Relaxed crystal structures

K2Sn2S5 (C2/c), relaxed in r2SCAN:
{"group": "C2/c", "cell": {"a": 11.131, "b": 7.834, "c": 11.677, "beta": 108.3}, "sites": [["K", "8f", 0.2193, 0.6659, 0.8169], ["Sn", "8f", 0.0939, 0.1563, 0.9422], ["S", "8f", 0.9818, 0.868, 0.8828], ["S", "8f", 0.1965, 0.4488, 0.0381], ["S", "4e", 0, 0.3168, 0.75]]}

Hg2Al2S5 (C2), relaxed in r2SCAN:
{"group": "I2", "cell": {"a": 9.022, "b": 5.614, "c": 8.355, "beta": 94.28}, "sites": [["Hg", "4c", 0.3933, 0, 0.2245], ["Al", "4c", 0.803, 0.0502, 0.3945], ["S", "4c", 0.8711, 0.2751, 0.1874], ["S", "4c", 0.1906, 0.7815, 0.0671], ["S", "2b", 0.5, 0.3319, 0]]}

In2Ge2S5 (Pna21), relaxed in r2SCAN:
{"group": "Pna2_1", "cell": {"a": 12.684, "b": 6.538, "c": 11.439}, "sites": [["In", "4a", 0.1784, 0.1752, 0], ["In", "4a", 0.2257, 0.6562, 0.1632], ["Ge", "4a", 0.0412, 0.4683, 0.5568], ["Ge", "4a", 0.0178, 0.035, 0.2793], ["S", "4a", 0.995, 0.1662, 0.0807], ["S", "4a", 0.039, 0.6689, 0.2364], ["S", "4a", 0.1705, 0.9723, 0.8155], ["S", "4a", 0.2094, 0.515, 0.6552], ["S", "4a", 0.2291, 0.524, 0.9664]]}

Zn2Ga2S5 (C2), relaxed in r2SCAN:
{"group": "C2", "cell": {"a": 11.895, "b": 5.291, "c": 11.803, "beta": 90.32}, "sites": [["Ga", "2a", 0, 0, 0], ["Zn", "4c", 0.2986, 0.0147, 0.0939], ["Ga", "4c", 0.9022, -0.0009, 0.2878], ["Zn", "4c", 0.1993, 0.0216, 0.391], ["Ga", "2b", 0, 0.534, 0.5], ["S", "4c", 0.6455, 0.2586, 0.0575], ["S", "4c", 0.957, 0.2658, 0.1505], ["S", "4c", 0.2473, 0.28, 0.2473], ["S", "4c", 0.5524, 0.2514, 0.3443], ["S", "4c", 0.8536, 0.2637, 0.4472]]}

Zn2Ga2S5 (P1), relaxed in r2SCAN:
{"group": "P1", "cell": {"a": 6.505, "b": 5.287, "c": 11.811, "alpha": 90.03, "beta": 90.41, "gamma": 66.05}, "sites": [["Ga", "1a", 0.6, 0.7, 0.1], ["Ga", "1a", 0.2053, 0.4017, 0.2043], ["Ga", "1a", 0.8026, 0.1014, 0.3062], ["Ga", "1a", -0.0012, 0.4816, 0.5078], ["Zn", "1a", 0.5827, 0.1999, 0.6029], ["Zn", "1a", 0.1992, 0.9132, 0.7075], ["Zn", "1a", 0.8085, 0.5752, 0.8136], ["Zn", "1a", 0.3942, 0.277, 0.9033], ["S", "1a", 0.908, 0.2891, 0.1524], ["S", "1a", 0.5004, -0.0064, 0.2598], ["S", "1a", 0.1045, 0.6982, 0.3573], ["S", "1a", 0.6896, 0.4082, 0.4499], ["S", "1a", 0.2943, 0.0861, 0.5431], ["S", "1a", 0.8936, 0.7925, 0.6525], ["S", "1a", 0.4973, 0.4944, 0.7549], ["S", "1a", 0.0946, 0.1759, 0.8651], ["S", "1a", 0.7138, 0.8935, 0.9613], ["S", "1a", 0.2943, 0.609, 0.0579]]}

Zn2Ga2S5 (P1), relaxed in r2SCAN:
{"group": "P1", "cell": {"a": 6.463, "b": 5.314, "c": 11.962, "alpha": 90.02, "beta": 89.29, "gamma": 65.74}, "sites": [["Ga", "1a", 0.6, 0.7, 0.1], ["Ga", "1a", 0.1883, 0.4257, 0.2019], ["Zn", "1a", 0.8072, 0.1164, 0.3039], ["Zn", "1a", 0.3951, 0.7782, 0.4092], ["Zn", "1a", 0.5994, 0.1926, 0.5881], ["Ga", "1a", 0.1933, 0.9255, 0.6987], ["Ga", "1a", 0.8062, 0.6113, 0.802], ["Zn", "1a", 0.3968, 0.302, 0.9046], ["S", "1a", 0.9039, 0.3067, 0.143], ["S", "1a", 0.4917, 0.0103, 0.2483], ["S", "1a", 0.0889, 0.6971, 0.3522], ["S", "1a", 0.7132, 0.4046, 0.4527], ["S", "1a", 0.2844, 0.1128, 0.5503], ["S", "1a", 0.9072, 0.7984, 0.6527], ["S", "1a", 0.4996, 0.5125, 0.7514], ["S", "1a", 0.0904, 0.204, 0.8548], ["S", "1a", 0.7071, 0.901, 0.9535], ["S", "1a", 0.2935, 0.6169, 0.0514]]}

Zn2Ga2S5 (P1), relaxed in r2SCAN:
{"group": "P1", "cell": {"a": 6.47, "b": 5.319, "c": 18.001, "alpha": 81.5, "beta": 86.11, "gamma": 65.76}, "sites": [["Ga", "1a", 0.6, 0.6667, 0.0667], ["Ga", "1a", 0.2042, 0.3397, 0.1362], ["Ga", "1a", 0.8025, -0.0065, 0.2037], ["Ga", "1a", 0.5973, -0.0051, 0.4025], ["Ga", "1a", 0.1985, 0.6611, 0.4688], ["Ga", "1a", -0.0019, 0.6587, 0.6673], ["Zn", "1a", -0.0024, 0.3271, 0.337], ["Zn", "1a", 0.41, -0.0168, 0.5998], ["Zn", "1a", 0.6079, 0.3393, 0.7342], ["Zn", "1a", 0.2064, -0.0049, 0.8091], ["Zn", "1a", 0.8154, 0.6381, 0.8755], ["Zn", "1a", 0.4027, 0.3036, 0.9369], ["S", "1a", 0.9065, 0.2424, 0.1031], ["S", "1a", 0.4968, 0.91, 0.1727], ["S", "1a", 0.1069, 0.5842, 0.2364], ["S", "1a", 0.6874, 0.25, 0.3011], ["S", "1a", 0.3052, 0.9014, 0.3674], ["S", "1a", 0.8941, 0.5807, 0.4383], ["S", "1a", 0.5068, 0.2531, 0.4995], ["S", "1a", 0.0953, 0.9125, 0.5675], ["S", "1a", 0.7142, 0.5679, 0.6305], ["S", "1a", 0.3026, 0.2446, 0.701], ["S", "1a", 0.9059, 0.9042, 0.7683], ["S", "1a", 0.5072, 0.5685, 0.8381], ["S", "1a", 0.1004, 0.2218, 0.9105], ["S", "1a", 0.7208, 0.902, 0.9748], ["S", "1a", 0.2963, 0.5887, 0.0377]]}

Zn2Ga2S5 (P1), relaxed in HSEsol:
{"group": "P1", "cell": {"a": 6.437, "b": 5.286, "c": 17.908, "alpha": 81.5, "beta": 86.14, "gamma": 65.77}, "sites": [["Ga", "1a", 0.6, 0.6667, 0.0667], ["Ga", "1a", 0.1762, 0.3437, 0.128], ["Ga", "1a", -0.0139, 0.3621, 0.3285], ["Ga", "1a", 0.6006, 0.0194, 0.3981], ["Ga", "1a", 0.3939, -0.0112, 0.594], ["Ga", "1a", 0.1854, 0.0167, 0.8031], ["Zn", "1a", 0.3929, 0.6754, 0.2566], ["Zn", "1a", 0.1908, 0.6713, 0.4678], ["Zn", "1a", -0.0189, 0.6917, 0.6609], ["Zn", "1a", 0.5909, 0.3606, 0.7291], ["Zn", "1a", 0.7875, 0.6739, 0.8735], ["Zn", "1a", 0.3823, 0.3255, 0.9417], ["S", "1a", 0.8843, 0.2583, 0.1016], ["S", "1a", 0.4932, 0.9432, 0.1631], ["S", "1a", 0.0795, 0.6042, 0.2297], ["S", "1a", 0.7, 0.253, 0.2965], ["S", "1a", 0.2939, 0.9355, 0.3641], ["S", "1a", 0.8839, 0.5915, 0.4324], ["S", "1a", 0.5039, 0.253, 0.5003], ["S", "1a", 0.0808, 0.9478, 0.5625], ["S", "1a", 0.694, 0.5871, 0.625], ["S", "1a", 0.2891, 0.2524, 0.696], ["S", "1a", 0.8891, 0.9308, 0.7661], ["S", "1a", 0.4801, 0.5962, 0.833], ["S", "1a", 0.0815, 0.2476, 0.9013], ["S", "1a", 0.6994, 0.9269, 0.9702], ["S", "1a", 0.2803, 0.613, 0.0347]]}

Zn2Ga2S5 (P21), relaxed in r2SCAN:
{"group": "P2_1", "cell": {"a": 6.509, "b": 6.157, "c": 9.895, "beta": 109.17}, "sites": [["Zn", "2a", 0.069, 0, 0.3079], ["Zn", "2a", 0.1415, 0.4858, 0.1102], ["Ga", "2a", 0.3391, 0.4885, 0.4996], ["Ga", "2a", 0.475, 0.9915, 0.1032], ["S", "2a", 0.0631, 0.374, 0.3079], ["S", "2a", 0.1371, 0.8699, 0.0994], ["S", "2a", 0.2691, 0.3579, 0.6986], ["S", "2a", 0.3362, 0.8614, 0.5073], ["S", "2a", 0.4752, 0.3638, 0.0997]]}
